Relaxed structures: Fm-3m CaS(100) on Pnma Ca2Si(001)

7 cells of CaS(100) on 3 of Ca2Si(001), with [01-3] along [1-10]; the film is strained by +1.1% and −4.2% in the plane and +0.7% along its normal. The learned potential PET-MAD placed the film on the substrate, for up to three pairs of terminations. DFT then relaxed up to 6 Å on each side of the interface, with the rest of the substrate held and the rest of the film rigid, and the same atoms of each slab alone.

The interface (109 Ca, 49 S and 30 Si atoms), relaxed in r2SCAN+rVV10:
188
Lattice="4.809 7.5898 0 -9.618 7.5898 0 0 0 53.76" pbc="T T F"
Ca -1.203 3.541 6.624
Ca -6.012 11.131 6.624
Ca -1.203 11.131 6.624
Si 1.2 1.941 7.253
Ca -3.615 6.577 7.269
Ca 1.194 6.577 7.269
Si -3.609 9.531 7.253
Si 1.2 9.531 7.253
Ca -3.615 14.166 7.269
Ca -1.204 1.074 8.742
Ca -6.013 8.664 8.742
Ca -1.204 8.664 8.742
Si -6.019 5.679 8.897
Si -1.21 5.679 8.897
Si 3.599 5.679 8.897
Ca -3.608 3.678 9.647
Ca 1.201 3.678 9.647
Ca -3.608 11.268 9.647
Ca -8.412 7.482 10.916
Ca -3.603 7.482 10.916
Ca 1.206 7.482 10.916
Si -1.202 1.921 11.588
Si -6.011 9.511 11.588
Si -1.202 9.511 11.588
Ca -6.011 4.967 11.848
Ca -1.202 4.967 11.848
Ca -6.011 12.557 11.848
Ca 1.202 2.623 13.201
Ca -3.607 10.213 13.201
Ca 1.202 10.213 13.201
Si -3.607 5.669 13.461
Si 1.202 5.669 13.461
Si -3.607 13.259 13.461
Ca -6.011 7.735 14.131
Ca -1.202 7.735 14.131
Ca 3.607 7.735 14.131
Ca -1.202 3.94 15.417
Ca -6.011 11.53 15.417
Ca -1.202 11.53 15.417
Si -8.416 9.464 16.087
Si -3.607 9.464 16.087
Si 1.202 9.464 16.087
Ca -3.607 6.418 16.347
Ca 1.202 6.418 16.347
Ca -3.607 14.008 16.347
Ca -1.202 1.172 17.7
Ca -6.011 8.762 17.7
Ca -1.202 8.762 17.7
Si -6.011 5.716 17.96
Si -1.202 5.716 17.96
Si 3.607 5.716 17.96
Ca -3.607 3.65 18.63
Ca 1.202 3.649 18.63
Ca -3.607 11.239 18.63
Ca -8.416 7.444 19.916
Ca -3.607 7.444 19.916
Ca 1.202 7.444 19.916
Si -1.202 1.921 20.586
Si -6.011 9.511 20.586
Si -1.202 9.511 20.586
Ca -6.011 4.967 20.846
Ca -1.202 4.967 20.846
Ca -6.011 12.557 20.846
Ca 1.202 2.623 22.199
Ca -3.607 10.213 22.199
Ca 1.202 10.213 22.199
Si -3.607 5.669 22.459
Si 1.202 5.669 22.459
Si -3.607 13.259 22.459
Ca -6.022 7.689 23.141
Ca 3.612 7.727 23.093
Ca -1.189 7.729 23.152
Ca -1.217 3.918 24.342
Ca -6.015 11.504 24.408
Ca -1.174 11.503 24.403
Si 1.163 1.917 25.145
Si -3.563 9.48 25.145
Si 1.189 9.489 25.126
Ca 1.25 6.517 25.278
Ca -3.603 6.567 25.292
Ca -3.651 14.145 25.322
Si -1.191 5.627 26.724
Si -6.024 5.726 26.746
Ca -1.261 1.149 26.837
Ca -1.082 8.53 26.933
Ca -6.053 8.725 26.861
Si -6.023 13.202 26.89
Ca 1.207 4.05 27.327
Ca -3.452 11.52 27.252
Ca -3.539 4.074 27.372
S -2.163 2.419 29.565
Ca -6.873 6.24 29.737
Ca -1.393 5.26 29.82
Ca 2.016 7.225 29.803
S -6.25 9.024 29.771
S -0.758 7.989 29.9
Ca -3.544 8.334 30.007
S -2.895 11.076 29.963
Ca -5.621 11.814 29.975
S 1.249 4.535 30.086
S -4.127 5.605 30.064
S -4.823 14.454 30.13
Ca 0.606 1.853 30.181
Ca -0.148 10.599 30.219
Ca -2.139 2.455 32.817
S -1.448 5.153 32.801
Ca -4.19 5.709 32.844
S -6.922 6.252 32.797
S 1.977 7.353 32.768
Ca -0.764 7.851 32.808
S -3.515 8.424 32.811
Ca -6.257 8.95 32.803
Ca -2.857 11.154 32.831
S -5.591 11.661 32.833
S 0.605 1.925 32.89
Ca 1.289 4.645 32.866
S -0.083 10.571 32.896
Ca -4.874 14.371 32.853
Ca 0.609 1.913 35.681
S -2.139 2.455 35.681
S 1.296 4.624 35.681
Ca -1.452 5.166 35.681
S -4.2 5.708 35.681
Ca -6.948 6.25 35.681
Ca 1.983 7.334 35.681
S -0.765 7.876 35.681
Ca -3.513 8.419 35.681
S -6.261 8.961 35.681
Ca -0.078 10.587 35.681
S -2.826 11.129 35.681
Ca -5.574 11.671 35.681
S -4.887 14.382 35.681
S 0.609 1.913 38.543
Ca -2.139 2.455 38.543
Ca 1.296 4.624 38.543
S -1.452 5.166 38.543
Ca -4.2 5.708 38.543
S -6.948 6.25 38.543
S 1.983 7.334 38.543
Ca -0.765 7.876 38.543
S -3.513 8.419 38.543
Ca -6.261 8.961 38.543
S -0.078 10.587 38.543
Ca -2.826 11.129 38.543
S -5.574 11.671 38.543
Ca -4.887 14.382 38.543
Ca 0.609 1.913 41.406
S -2.139 2.455 41.406
S 1.296 4.624 41.406
Ca -1.452 5.166 41.406
S -4.2 5.708 41.406
Ca -6.948 6.25 41.406
Ca 1.983 7.334 41.406
S -0.765 7.876 41.406
Ca -3.513 8.419 41.406
S -6.261 8.961 41.406
Ca -0.078 10.587 41.406
S -2.826 11.129 41.406
Ca -5.574 11.671 41.406
S -4.887 14.382 41.406
S 0.61 1.912 44.24
S -1.451 5.165 44.24
S -6.947 6.249 44.24
S 1.984 7.333 44.24
S -3.512 8.417 44.24
S -0.077 10.586 44.24
S -5.573 11.67 44.24
Ca -2.137 2.453 44.276
Ca 1.298 4.622 44.276
Ca -4.198 5.706 44.276
Ca -0.763 7.875 44.276
Ca -6.259 8.959 44.276
Ca -2.824 11.127 44.276
Ca -4.885 14.38 44.276
Ca 0.614 1.909 47.047
Ca -1.447 5.162 47.047
Ca -6.943 6.247 47.047
Ca 1.988 7.331 47.047
Ca -3.508 8.415 47.047
Ca -0.073 10.583 47.047
Ca -5.569 11.668 47.047
S -2.135 2.453 47.132
S 1.3 4.621 47.132
S -4.196 5.705 47.132
S -0.761 7.874 47.132
S -6.257 8.958 47.132
S -2.822 11.127 47.132
S -4.883 14.379 47.132

The strained slab of Fm-3m CaS(100) alone (49 Ca and 49 S atoms), relaxed in r2SCAN+rVV10:
98
Lattice="4.809 7.5898 0 -9.618 7.5898 0 0 0 30.24" pbc="T T F"
S -2.146 2.468 6.531
S 1.289 4.637 6.531
S -4.207 5.721 6.531
S -0.772 7.89 6.531
S -6.268 8.974 6.531
S -2.833 11.142 6.531
S -4.894 14.395 6.531
Ca 0.602 1.926 6.626
Ca -1.459 5.179 6.626
Ca -6.955 6.263 6.626
Ca 1.976 7.347 6.626
Ca -3.52 8.432 6.626
Ca -0.085 10.6 6.626
Ca -5.581 11.684 6.626
S 0.601 1.927 9.418
Ca -2.147 2.469 9.395
Ca 1.288 4.638 9.396
S -1.46 5.18 9.418
Ca -4.208 5.722 9.395
S -6.956 6.264 9.418
S 1.975 7.349 9.418
Ca -0.773 7.891 9.395
S -3.521 8.433 9.418
Ca -6.269 8.975 9.395
S -0.086 10.601 9.418
Ca -2.834 11.143 9.395
S -5.582 11.686 9.418
Ca -4.895 14.396 9.395
Ca 0.599 1.929 12.258
S -2.149 2.471 12.258
S 1.286 4.639 12.258
Ca -1.462 5.182 12.258
S -4.21 5.724 12.258
Ca -6.958 6.266 12.258
Ca 1.973 7.35 12.258
S -0.775 7.892 12.258
Ca -3.523 8.434 12.258
S -6.271 8.976 12.258
Ca -0.088 10.603 12.258
S -2.836 11.145 12.258
Ca -5.584 11.687 12.258
S -4.897 14.398 12.258
S 0.599 1.929 15.121
Ca -2.149 2.471 15.121
Ca 1.286 4.639 15.121
S -1.462 5.182 15.121
Ca -4.21 5.724 15.121
S -6.958 6.266 15.121
S 1.973 7.35 15.121
Ca -0.775 7.892 15.121
S -3.523 8.434 15.121
Ca -6.271 8.976 15.121
S -0.088 10.603 15.121
Ca -2.836 11.145 15.121
S -5.584 11.687 15.121
Ca -4.897 14.398 15.121
Ca 0.599 1.929 17.984
S -2.149 2.471 17.984
S 1.286 4.639 17.984
Ca -1.462 5.182 17.984
S -4.21 5.724 17.984
Ca -6.958 6.266 17.984
Ca 1.973 7.35 17.984
S -0.775 7.892 17.984
Ca -3.523 8.434 17.984
S -6.271 8.976 17.984
Ca -0.088 10.603 17.984
S -2.836 11.145 17.984
Ca -5.584 11.687 17.984
S -4.897 14.398 17.984
S 0.6 1.927 20.818
S -1.461 5.18 20.818
S -6.957 6.264 20.818
S 1.974 7.349 20.818
S -3.522 8.433 20.818
S -0.087 10.601 20.818
S -5.583 11.686 20.818
Ca -2.146 2.469 20.853
Ca 1.289 4.638 20.853
Ca -4.207 5.722 20.853
Ca -0.772 7.89 20.853
Ca -6.268 8.975 20.853
Ca -2.833 11.143 20.853
Ca -4.894 14.396 20.853
Ca 0.604 1.925 23.625
Ca -1.457 5.178 23.625
Ca -6.953 6.262 23.625
Ca 1.978 7.346 23.625
Ca -3.518 8.431 23.625
Ca -0.083 10.599 23.625
Ca -5.579 11.684 23.625
S -2.144 2.468 23.709
S 1.291 4.637 23.709
S -4.205 5.721 23.709
S -0.77 7.89 23.709
S -6.266 8.974 23.709
S -2.831 11.142 23.709
S -4.892 14.395 23.709
